Relaxed surfaces of NaReO4 (I41/a)

Miller indices refer to the conventional cell with roughly a = 5.3 Å, c = 11.6 Å. A slab's termination, or an adsorbate's site, needn't be the most stable one. Unless it was free, the lattice is the bulk crystal's, which may come from another functional.

A (101) slab (6 Na, 24 O and 6 Re atoms), relaxed in r2SCAN+rVV10:
36
Lattice="5.2805 0 0 -2.6403 6.3087 0 0 0 28.0086" pbc="T T F"
O -0.174 2.052 7.392
Na 1.304 0.162 7.727
O 3.38 4.213 7.82
O 0.678 5.066 8.29
Re 4.012 2.767 8.516
O 2.683 1.673 8.767
O -0.082 0.313 9.608
Re 1.353 5.396 9.838
O -0.488 3.105 10.033
O 2.117 3.999 10.524
O 0.075 5.954 10.873
Na 1.347 1.72 11.009
Na -1.299 4.278 12.179
O 2.544 6.304 12.341
O 3.233 1.985 12.692
O 0.589 2.821 13.07
Re 3.958 0.586 13.412
O 0.082 5.709 13.666
O 2.558 4.378 14.342
Re 1.322 3.192 14.597
O 4.692 0.957 14.938
O 2.048 1.792 15.317
O 0.096 3.782 15.668
Na -1.341 5.808 15.83
Na 3.933 2.057 17
O 2.566 4.132 17.136
O 0.523 6.088 17.485
O 0.488 0.673 17.976
Re 1.288 4.691 18.171
O 0.082 3.464 18.401
O 2.597 2.104 19.242
Re 1.268 1.011 19.493
O 1.962 5.02 19.718
O -0.74 5.873 20.188
Na -1.304 3.615 20.281
O 0.174 1.725 20.616

A (101) slab (6 Na, 24 O and 6 Re atoms), relaxed in r2SCAN+rVV10:
36
Lattice="5.2805 0 0 -2.6403 6.3087 0 0 0 31.0605" pbc="T T F"
O 3.514 0.77 7.451
O -0.077 2.564 8.747
Re 4.108 1.248 8.966
O 2.238 6.168 9.707
O 2.74 1.752 9.946
Na 1.468 3.792 10.115
Na 1.314 0.249 11.373
O -0.062 2.21 11.498
O 3.255 4.186 11.8
O 0.601 5.032 12.179
Re 3.974 2.795 12.544
O 2.739 1.606 12.799
O -0.086 0.275 13.483
Re 1.318 5.393 13.716
O -0.586 3.182 14.072
O 2.054 3.992 14.423
O 0.087 5.968 14.79
Na 1.323 1.688 14.936
Na -1.323 4.299 16.124
O 5.194 0.019 16.271
O 3.227 1.995 16.637
O 0.586 2.806 16.989
Re 3.962 0.594 17.344
O 0.086 5.713 17.577
O 2.541 4.382 18.262
Re 1.307 3.193 18.517
O 4.68 0.955 18.881
O 2.025 1.801 19.26
O 0.062 3.777 19.562
Na -1.314 5.739 19.688
Na 3.813 2.196 20.945
O 2.54 4.236 21.114
O 0.403 6.129 21.354
Re 1.172 4.74 22.094
O 0.077 3.423 22.313
O 1.766 5.217 23.61

A (213) slab (12 Na, 48 O and 12 Re atoms), relaxed in r2SCAN+rVV10:
72
Lattice="6.8389 0 0 2.0386 11.6303 0 0 0 27.8166" pbc="T T F"
O 1.465 1.302 7.462
O 6.03 9.681 7.82
O 8.687 10.588 7.929
O 4.544 0.794 8.196
Na 3.73 9.222 8.329
Re 7.096 10.815 8.561
Re 1.629 1.085 9.137
O 1.711 8.185 9.393
O 4.313 11.141 9.511
O 2.631 2.383 9.738
Na 4.974 2.598 9.768
O 6.905 1.27 9.877
O 4.227 4.962 9.877
O 6.814 5.999 9.975
O 4.642 7.762 9.991
O 7.121 10.604 10.296
Na 1.848 4.552 10.381
Re 5.207 6.222 10.557
Re 1.757 8.076 11.106
O 6.449 3.742 11.475
O 2.427 6.527 11.528
Na 5.175 9.919 11.565
O 2.783 9.356 11.678
O 7.019 8.235 11.815
O 4.638 1.702 11.98
Na 6.486 0.042 12.066
O 2.05 0.639 12.069
O 2.474 3.453 12.338
O 5.152 6.167 12.292
Re 3.077 1.871 12.712
Re 6.496 3.653 13.206
O 6.448 10.993 13.381
O 7.134 2.106 13.651
Na 3.107 5.478 13.711
O 7.488 4.95 13.788
O 4.916 3.823 13.895
O 4.685 8.879 13.922
O 2.113 7.753 14.028
Na 6.493 7.224 14.106
O 2.467 10.596 14.165
O 3.152 1.71 14.435
Re 3.105 9.05 14.611
Re 6.524 10.831 15.104
O 4.449 6.535 15.525
O 7.127 9.25 15.479
O 5.512 0.433 15.748
Na 1.076 1.03 15.75
O 4.963 11.001 15.837
O 2.582 4.468 16.002
O 6.817 3.346 16.139
Na 4.425 2.784 16.251
O 7.174 6.175 16.289
O 3.152 8.961 16.341
Re 1.005 4.627 16.711
Re 4.394 6.48 17.259
Na 7.753 8.151 17.435
O 2.48 2.099 17.521
O 4.959 4.94 17.826
O 2.786 6.703 17.842
O 5.373 7.741 17.939
O 2.696 11.433 17.939
Na 4.627 10.104 18.049
O 6.97 10.319 18.079
O 5.288 1.561 18.305
O 1.05 4.517 18.424
Re 7.972 11.617 18.68
Re 2.505 1.888 19.256
Na 5.871 3.481 19.488
O 3.018 0.278 19.621
O 0.913 2.114 19.888
O 3.571 3.021 19.996
O 8.136 11.401 20.355

A (112) slab (8 Na, 32 O and 8 Re atoms), relaxed in r2SCAN+rVV10:
48
Lattice="6.8389 0 0 0 7.4678 0 0 0 27.5956" pbc="T T F"
O 1.545 0.777 7.372
O 4.626 0.392 8.197
O 6.801 6.145 8.55
O 4.21 5.09 8.724
Re 1.699 1.027 9.043
Re 5.19 6.486 9.068
Na 5.03 2.722 9.236
O 2.704 2.438 9.258
Na 1.867 4.828 9.253
O 0.131 1.417 9.695
O 2.369 7.085 9.826
O 6.45 4.279 10.551
O 5.159 6.852 10.773
O 2.494 4.223 11.437
O 4.658 2.446 11.621
O 2.074 1.44 11.975
Na 6.512 0.916 12.185
Re 6.507 4.664 12.24
Na 3.109 6.57 12.184
Re 3.088 2.814 12.254
O 0.673 6.061 12.449
O 4.936 5.008 12.883
O 0.313 3.291 13.078
O 4.418 0.593 13.643
O 3.144 3.141 13.953
O 0.41 0.442 14.518
O 2.626 6.194 14.712
O 0.05 5.141 15.147
Re 4.474 0.92 15.342
Na 1.05 2.818 15.411
Na 4.453 4.631 15.411
Re 1.055 6.538 15.356
O 5.488 2.294 15.621
O 2.904 1.288 15.975
O 5.067 6.979 16.159
O 2.403 4.35 16.823
O 1.112 6.923 17.045
O 5.193 4.117 17.77
O 0.592 2.317 17.9
O 4.858 1.296 18.338
Na 5.695 6.374 18.342
Na 2.532 1.012 18.36
Re 2.371 4.716 18.528
Re 5.862 2.707 18.552
O 3.352 6.111 18.871
O 0.761 5.057 19.046
O 2.936 3.342 19.398
O 6.017 2.957 20.223

A (123) slab (12 Na, 48 O and 12 Re atoms), relaxed in r2SCAN+rVV10 with the first 28 atoms held:
72
Lattice="6.8389 0 0 -2.0386 11.6303 0 0 0 28.4417" pbc="T T F"
Na 2.071 3.959 11.961
O 2.695 6.441 12.127
O 2.828 11.31 12.297
Na 5.491 2.161 12.463
O 3.08 1.764 12.82
Re 2.071 0.363 12.965
O 5.549 6.553 12.997
O 5.027 9.686 12.954
O -0.025 4.005 13.436
O 0.497 0.872 13.479
Re 3.452 10.195 13.468
O 2.443 8.794 13.613
Na 0.033 8.397 13.97
O 0.656 10.878 14.136
O 2.828 4.118 14.306
Na 3.452 6.599 14.472
O 1.041 6.202 14.828
O 5.027 2.493 14.963
Re 0.033 4.801 14.974
O 3.51 10.991 15.006
O 4.775 8.443 15.445
Re 3.452 3.003 15.476
O 5.297 5.31 15.488
O 2.443 1.601 15.622
Na 0.033 1.204 15.978
O 0.656 3.686 16.144
O 0.79 8.555 16.315
Na 1.413 11.037 16.481
O 4.108 2.494 7.402
O 0.285 2.239 8.222
Na 0.78 4.693 8.738
O 5.351 4.479 8.884
O 2.441 0.696 9.019
Re 4.254 3.137 8.966
Re 0.837 1.165 9.444
O 1.911 6.789 9.39
O 2.689 3.715 9.476
O 4.644 11.362 9.498
Na 2.288 11.291 10.03
O 4.853 1.925 10.074
O 4.877 6.868 10.32
Na -1.444 9.309 10.626
O 3.052 8.958 10.722
Re 2.066 7.538 10.926
O 0.81 2.026 10.961
O 0.273 5.276 11.004
O 0.505 8.13 11.405
O -0.012 11.158 11.447
Re 5.503 5.743 11.466
O 4.512 4.329 11.626
O -1.028 10.667 16.815
O 3.497 3.838 16.995
O 2.979 6.866 17.037
Re 4.82 9.253 16.975
O 3.212 9.72 17.438
O 4.713 1.34 17.481
Re 1.418 7.458 17.516
O 0.433 6.038 17.72
Na 4.929 5.687 17.816
O -1.393 8.128 18.121
O 0.67 1.441 18.368
Na 1.197 3.705 18.412
O 5.68 3.634 18.944
Re 4.687 2.201 18.998
O 0.796 11.281 18.966
O 1.574 8.207 19.052
O 3.082 2.67 19.423
Re 1.269 0.228 19.475
O 4.973 10.517 19.557
Na 2.705 10.303 19.703
O 5.239 1.126 20.22
O 1.416 0.871 21.04

A (001) slab (4 Na, 16 O and 4 Re atoms), relaxed in r2SCAN+rVV10:
24
Lattice="5.2805 0 0 0 5.2805 0 0 0 25.363" pbc="T T F"
O 0.793 0.161 7.382
O 4.487 2.479 7.382
Re 0 1.32 8.372
Na 2.64 3.96 8.511
O 4.049 0.511 9.311
O 1.232 2.129 9.311
O 4.057 3.192 10.284
O 1.224 4.729 10.284
Na 2.64 1.32 11.22
Re 0 3.96 11.243
O 0.748 2.74 12.217
O 4.532 5.181 12.217
O 3.389 2.74 13.146
O 1.892 5.181 13.146
Na 0 1.32 14.143
Re 2.64 3.96 14.12
O 1.416 3.192 15.079
O 3.864 4.729 15.079
O 1.409 0.511 16.052
O 3.872 2.129 16.052
Na 0 3.96 16.852
Re 2.64 1.32 16.991
O 3.434 0.161 17.981
O 1.847 2.479 17.981

A (114) slab (10 Na, 40 O and 10 Re atoms), relaxed in r2SCAN+rVV10 with the first 28 atoms held:
60
Lattice="7.4678 0 0 3.7339 9.4126 0 0 0 28.2847" pbc="T T F"
O 4.315 1.366 11.783
O 8.88 5.973 11.86
O 6.056 7.453 11.879
O 6.887 2.647 11.956
O 4.189 5.414 12.289
O 1.286 0.608 12.365
Re 4.667 8.325 12.438
Na 8.401 8.325 12.438
O 6.182 0.443 13.646
Na 2.8 2.138 13.574
Re 6.534 2.138 13.574
O 7.013 5.05 13.723
O 5.146 3.011 14.133
O 4.315 7.817 14.056
O 2.322 4.49 14.152
O 6.887 9.097 14.229
O 7.923 2.451 14.562
O 8.754 7.058 14.638
Na 4.667 5.363 14.711
Re 8.401 5.363 14.711
Re 6.534 8.588 15.847
Na 10.268 8.588 15.847
O 6.182 6.893 15.919
O 3.279 2.087 15.996
O 8.049 4.854 16.329
O 1.412 0.048 16.405
O 6.056 1.528 16.425
O 3.153 6.134 16.502
O 7.061 8.067 7.425
O 3.413 1.574 9.131
Re 6.68 7.862 9.07
Na 10.336 8.2 9.228
O 6.434 6.179 9.327
O 5.211 8.757 9.436
O 6.189 1.126 9.585
O 3.071 5.771 9.67
O 8.072 8.367 10.001
Na 1.108 1.655 10.189
Re 4.741 1.901 10.176
O 4.997 3.604 10.171
O 2.351 3.473 11.186
Re 2.805 5.15 11.25
Na 6.431 5.092 11.409
O 3.269 8.03 11.466
O 7.933 8.883 16.819
Na 1.037 2.409 16.876
Re 4.663 2.35 17.035
O 5.117 4.027 17.099
O 2.47 3.897 18.114
Re 2.727 5.6 18.109
Na 6.36 5.845 18.095
O 10.598 8.547 18.283
O 4.397 1.73 18.614
O 8.747 6.375 18.699
O 5.991 8.157 18.849
O 1.034 1.322 18.958
Na 8.334 8.714 19.057
O 4.055 5.927 19.154
Re 4.521 9.052 19.215
O 4.141 8.846 20.86

A (100) slab (8 Na, 32 O and 8 Re atoms), relaxed in r2SCAN+rVV10 with the first 20 atoms held:
48
Lattice="5.2805 0 0 0 11.4593 0 0 0 27.8436" pbc="T T F"
O 2.729 2.407 12.014
O 0.089 9.053 12.014
O 4.693 0.458 12.513
O 2.053 11.001 12.513
O 3.228 5.272 12.691
O 0.587 6.188 12.691
O 5.192 3.323 13.189
O 2.551 8.136 13.189
Na 1.32 1.432 13.922
Re 3.96 4.297 13.922
Re 1.32 7.162 13.922
Na 3.96 10.027 13.922
O 2.729 3.323 14.655
O 0.089 8.136 14.655
O 4.693 5.272 15.153
O 2.053 6.188 15.153
O 3.228 0.458 15.331
O 0.587 11.001 15.331
O 5.192 2.407 15.829
O 2.551 9.053 15.829
O 3.498 5.518 7.533
O 5.142 3.311 7.941
Re 4.066 4.425 8.704
Na 1.333 1.663 8.922
O 2.677 3.587 9.371
O 3.237 0.539 10.021
O 4.852 5.353 9.963
O 0.635 11.025 10.047
O 2.48 8.973 10.543
O 5.192 2.458 10.583
Re 3.97 1.445 11.288
Na 1.289 4.245 11.335
Re 1.33 10.025 11.27
Na 4.024 7.22 11.366
Na 1.257 4.239 16.477
Na 3.991 7.214 16.509
Re 3.951 1.434 16.573
Re 1.31 10.014 16.555
O 2.8 2.486 17.3
O 0.088 9.001 17.26
O 4.646 0.434 17.797
O 2.044 10.92 17.822
O 0.428 6.106 17.881
O 2.603 7.873 18.472
Na 3.947 9.796 18.921
Re 1.215 7.034 19.14
O 0.139 8.148 19.902
O 1.782 5.941 20.311

A (103) slab (8 Na, 32 O and 8 Re atoms), relaxed in r2SCAN+rVV10 with the first 20 atoms held:
48
Lattice="5.2805 0 0 -2.6403 9.7759 0 0 0 27.9734" pbc="T T F"
O 2.551 1.621 11.607
O -0.587 5.987 11.985
Re -1.32 7.556 12.052
O -0.089 8.721 12.412
O 0.089 0.434 12.466
Re 1.32 1.598 12.826
O 0.587 3.167 12.894
O 2.729 7.533 13.271
O 3.228 3.704 13.636
Na 1.32 5.417 13.6
O 2.053 1.172 14.337
Na 1.32 9.235 14.374
O -0.089 7.118 14.702
O 4.693 1.709 15.08
Re 3.96 3.277 15.147
O -0.089 4.442 15.507
O 2.729 5.931 15.561
Re -1.32 7.096 15.921
O -2.053 8.664 15.989
O 2.729 3.255 16.366
O 0.246 2.611 7.374
Na 3.823 4.234 7.715
O 2.313 5.88 8.304
O 1.745 0.527 8.506
Re 1.076 2.072 8.796
O 2.393 3.158 9.147
O -0.061 4.819 9.363
Re 1.267 5.905 9.676
O 0.634 7.495 9.837
O -0.069 1.946 10.101
O -2.059 7.982 10.558
Na 1.3 9.64 10.642
O 2.096 5.383 11.11
Na 3.916 3.739 11.279
Na 1.364 1.136 16.694
O 0.545 9.268 16.864
Na 1.341 5.012 17.332
O -0.581 6.669 17.415
O 0.069 2.93 17.873
O 2.006 7.157 18.136
Re 1.373 8.747 18.298
O 0.061 0.057 18.611
O 2.887 1.717 18.827
Re 4.204 2.804 19.177
O 3.535 4.348 19.468
O 0.327 8.771 19.669
Na 1.458 0.642 20.258
O -0.246 2.265 20.599

A (123) slab (12 Na, 48 O and 12 Re atoms), relaxed in r2SCAN+rVV10 with the first 32 atoms held:
72
Lattice="6.8389 0 0 -2.0386 11.6303 0 0 0 28.7104" pbc="T T F"
O 1.041 6.202 11.95
O 5.027 2.493 12.084
Re 0.033 4.801 12.095
O 3.51 10.991 12.127
Re 3.452 3.003 12.598
O 5.297 5.31 12.609
O 4.775 8.443 12.566
O 2.443 1.601 12.743
Na 0.033 1.204 13.1
O 0.656 3.686 13.266
O 0.79 8.555 13.436
Na 1.413 11.037 13.602
O -0.997 10.64 13.958
O 3.51 3.798 14.136
O 2.988 6.931 14.093
Re 4.833 9.239 14.104
O 4.775 1.25 14.575
Re 1.413 7.44 14.606
O 3.258 9.748 14.618
O 0.405 6.039 14.752
Na 4.833 5.642 15.108
O -1.382 8.123 15.274
O 0.79 1.363 15.445
Na 1.413 3.844 15.611
O 5.842 3.447 15.967
Re 4.833 2.046 16.113
O 1.471 8.236 16.144
O 0.949 11.369 16.101
Re 1.413 0.248 16.615
O 3.258 2.555 16.626
O 2.736 5.688 16.583
O -1.634 10.477 16.761
O 5.077 6.531 7.291
O 0.47 5.126 8.161
O -0.125 11.344 8.474
Re 5.686 5.587 8.562
O 4.624 4.203 8.737
Na 2.264 3.943 9.145
O 2.874 11.233 9.394
Na 5.392 2.065 9.736
O 3.077 1.799 9.877
Re 2.054 0.388 10.024
O 5.627 6.567 10.013
O 5.082 9.717 10.135
O 0.495 0.984 10.523
O -0.019 3.986 10.569
Re 3.482 10.156 10.592
O 2.519 8.706 10.67
Na 0.067 8.448 11.083
O 0.644 10.863 11.171
O 2.84 4.137 11.432
Na 3.512 6.659 11.68
Na 2.734 10.019 17.03
O 5.445 0.912 17.278
O 5.602 5.815 17.54
Na -0.66 8.231 17.627
O 3.727 7.973 18.04
O 1.465 1.063 18.142
Re 2.765 6.523 18.118
O 0.951 4.064 18.188
O 1.164 6.962 18.576
Re -0.608 4.661 18.686
O 0.619 10.112 18.698
O 5.208 3.249 18.833
Na 2.893 2.983 18.974
O 3.372 5.446 19.317
Na 6.021 1.105 19.565
O 3.661 0.845 19.974
Re 0.56 11.092 20.148
O -0.468 5.334 20.236
O -1.062 11.553 20.549
O 1.169 10.148 21.419

A (213) slab (12 Na, 48 O and 12 Re atoms), relaxed in r2SCAN+rVV10 with the first 40 atoms held:
72
Lattice="6.8389 0 0 2.0386 11.6303 0 0 0 29.8253" pbc="T T F"
O 2.718 9.366 11.748
O 6.974 8.261 11.849
O 4.665 1.686 11.95
O 2.082 0.582 12.051
Na 6.51 0.058 12.151
O 2.467 3.416 12.23
O 5.187 6.177 12.372
Re 3.091 1.856 12.653
Re 6.51 3.654 13.155
O 6.452 10.963 13.436
O 7.134 2.094 13.578
Na 3.091 5.452 13.657
O 7.519 4.928 13.756
O 4.936 3.824 13.858
O 4.665 8.879 13.958
O 2.082 7.775 14.06
Na 6.51 7.25 14.159
O 2.467 10.608 14.238
O 3.149 1.739 14.381
Re 3.091 9.048 14.662
Re 6.51 10.847 15.164
O 4.413 6.525 15.445
O 7.134 9.287 15.587
Na 1.052 1.014 15.666
O 5.48 0.49 15.765
O 4.936 11.016 15.867
O 2.626 4.441 15.967
O 6.882 3.337 16.069
Na 4.471 2.813 16.168
O 7.267 6.171 16.247
O 3.149 8.932 16.389
Re 1.052 4.611 16.67
Re 4.471 6.409 17.172
O 2.375 2.088 17.453
O 5.095 4.849 17.596
Na 7.891 8.207 17.675
O 5.48 7.683 17.774
O 2.897 6.578 17.875
O 0.588 0.003 17.976
O 6.882 10.529 18.077
O 1.382 0.899 7.501
Re 1.628 0.855 9.181
O 1.579 8.319 9.456
O 2.652 2.222 9.6
O 4.455 11.008 9.581
Na 5.029 2.637 9.855
O 6.899 1.008 9.95
O 4.232 4.926 9.958
O 6.805 6.025 10.006
O 4.609 7.734 10.105
Na 1.878 4.566 10.274
Re 5.204 6.211 10.626
Re 1.713 8.083 11.13
O 6.465 3.742 11.425
O 2.385 6.513 11.5
Na 5.018 9.723 11.552
O 5.177 1.752 18.326
Na 4.582 10.172 18.274
O 1.097 4.523 18.401
Re 5.849 0.182 18.695
Re 2.358 2.054 19.199
Na 5.684 3.698 19.551
O 2.953 0.531 19.72
O 0.757 2.24 19.819
O 3.33 3.339 19.868
O 7.502 7.256 19.875
Na 2.533 5.628 19.97
O 4.91 6.042 20.225
O 5.146 8.887 20.245
O 8.021 11.576 20.37
Re 5.933 7.41 20.644
O 6.18 7.366 22.325

A (103) slab (8 Na, 32 O and 8 Re atoms), relaxed in r2SCAN+rVV10 with the first 22 atoms held:
48
Lattice="5.2805 0 0 -2.6403 9.7759 0 0 0 28.8637" pbc="T T F"
Re 3.96 0.379 11.724
O 3.228 1.948 11.792
O 0.089 6.314 12.169
O 0.587 2.485 12.534
Na 3.96 4.198 12.498
O 2.053 9.729 13.235
Na -1.32 8.016 13.271
O 2.551 5.899 13.6
O 2.053 0.49 13.977
Re 1.32 2.058 14.045
O 2.551 3.223 14.405
O 0.089 4.712 14.459
Re 1.32 5.877 14.819
O 0.587 7.445 14.886
O 0.089 2.036 15.264
O -2.053 7.982 15.629
Na 1.32 9.695 15.592
O 2.053 5.45 16.33
Na 3.96 3.737 16.366
O 2.551 1.621 16.695
O -0.587 5.987 17.072
Re -1.32 7.556 17.14
O -0.431 4.289 7.375
O 2.562 3.273 8.561
Re 3.832 4.435 8.726
O 3.212 6.063 8.81
O 0.604 6.696 9.482
Na -1.333 8.106 9.591
O -0.521 4.047 10.162
Na 1.267 2.611 10.321
O 5.148 0.44 10.465
O 2.097 4.738 11.006
Re 1.347 6.301 10.978
O 2.524 7.535 11.347
O 0.054 9.053 11.282
O 0.116 0.401 17.517
O -0.054 8.658 17.581
Re 1.293 1.634 17.886
O 0.543 3.197 17.857
O 2.773 7.495 18.399
Na 1.373 5.324 18.542
O 3.161 3.888 18.701
Na 1.333 9.605 19.273
O 2.036 1.239 19.382
O 4.709 1.872 20.053
Re 4.089 3.5 20.137
O 0.078 4.662 20.303
O 3.071 3.646 21.489

A (101) slab (10 Na, 40 O and 10 Re atoms), relaxed in r2SCAN+rVV10 with the first 24 atoms held:
60
Lattice="5.2805 0 0 -2.6403 6.3087 0 0 0 37.6003" pbc="T T F"
O 2.551 4.381 14.346
Re 1.32 3.19 14.604
O 4.693 0.957 14.931
O 2.053 1.79 15.314
O 0.089 3.768 15.677
Na -1.32 5.792 15.803
Na 3.96 2.085 17.002
O 2.551 4.108 17.127
O 0.587 6.087 17.49
O 0.587 0.61 17.874
Re 1.32 4.687 18.201
O 0.089 3.495 18.458
O 2.551 2.171 19.142
Re 1.32 0.98 19.4
O 2.053 5.056 19.727
O -0.587 5.888 20.11
O 0.089 1.558 20.473
Na -1.32 3.582 20.599
Na 1.32 6.183 21.798
O 2.551 1.898 21.923
O 0.587 3.877 22.286
O 3.228 4.709 22.669
Re 1.32 2.477 22.997
O 0.089 1.285 23.254
O -0.18 2.062 7.391
Na 1.3 0.172 7.73
O 3.376 4.222 7.821
O 0.675 5.074 8.293
Re 4.009 2.776 8.516
O 2.681 1.682 8.768
O -0.084 0.321 9.607
Re 1.352 5.403 9.84
O -0.489 3.113 10.032
O 2.118 4.005 10.523
O 0.075 5.96 10.877
Na 1.347 1.726 11.008
Na -1.299 4.277 12.177
O 2.543 6.3 12.338
O 3.232 1.984 12.687
O 0.589 2.821 13.076
Re 3.957 0.583 13.408
O 0.081 5.706 13.669
O -0.081 6.269 23.931
Re -1.317 5.083 24.192
O 2.051 2.845 24.524
O -0.592 3.683 24.913
O 2.738 5.675 25.262
Na 3.939 1.389 25.424
Na 1.293 3.94 26.592
O -0.075 6.015 26.723
O 0.522 1.662 27.077
O 3.129 2.554 27.568
Re 1.288 0.264 27.761
O 2.724 5.345 27.993
O -0.04 3.985 28.832
Re 3.911 2.89 29.084
O 1.966 0.592 29.307
O 4.545 1.444 29.779
Na 1.34 5.494 29.871
O 2.82 3.605 30.21

A (112) slab (12 Na, 48 O and 12 Re atoms), relaxed in r2SCAN+rVV10 with the first 24 atoms held:
72
Lattice="6.8389 0 0 0 7.4678 0 0 0 33.8522" pbc="T T F"
O 3.149 3.153 13.929
O 0.428 0.455 14.535
O 2.626 6.182 14.73
O 0.043 5.146 15.125
Re 4.471 0.933 15.362
Na 1.052 2.8 15.362
Na 4.471 4.667 15.362
Re 1.052 6.534 15.362
O 5.48 2.322 15.599
O 2.897 1.286 15.993
O 5.095 7.013 16.189
O 2.375 4.315 16.795
O 1.11 6.887 17.057
O 5.228 4.189 17.663
O 0.588 2.448 17.859
O 4.843 1.412 18.254
Na 2.433 0.933 18.49
Re 5.852 2.8 18.49
Re 2.433 4.667 18.49
Na 5.852 6.534 18.49
O 3.441 6.056 18.727
O 0.858 5.02 19.122
O 3.057 3.279 19.317
O 0.336 0.581 19.923
O 1.537 0.764 7.369
O 4.612 0.386 8.193
O 6.788 6.142 8.543
O 4.198 5.086 8.724
Re 1.689 1.017 9.039
Re 5.179 6.482 9.065
Na 5.025 2.714 9.229
Na 1.859 4.828 9.241
O 2.696 2.428 9.251
O 0.121 1.411 9.688
O 2.356 7.076 9.826
O 6.444 4.28 10.54
O 5.15 6.851 10.769
O 2.493 4.22 11.416
O 4.657 2.436 11.607
O 2.068 1.439 11.969
Na 6.504 0.912 12.191
Re 3.086 2.813 12.235
Re 6.503 4.669 12.228
Na 3.105 6.572 12.183
O 0.669 6.065 12.438
O 4.931 5.011 12.871
O 0.311 3.295 13.063
O 4.409 0.582 13.667
O 5.915 3.152 20.185
O 3.174 0.439 20.789
O 5.392 6.191 20.981
O 2.816 5.136 21.414
Re 0.398 0.921 21.618
Re 3.82 6.533 21.625
Na 3.819 2.822 21.662
Na 0.379 4.63 21.669
O 1.417 2.295 21.883
O 5.667 1.298 22.245
O 0.992 6.981 22.437
O 5.174 4.351 23.083
O 3.879 6.922 23.312
O 1.129 4.126 24.026
O 3.364 2.323 24.164
Na 5.299 1.02 24.623
O 0.789 1.306 24.601
Na 1.625 6.373 24.611
Re 1.795 2.717 24.813
Re 5.145 4.719 24.787
O 6.126 6.115 25.128
O 3.536 5.06 25.309
O 5.712 3.348 25.66
O 1.948 2.97 26.483
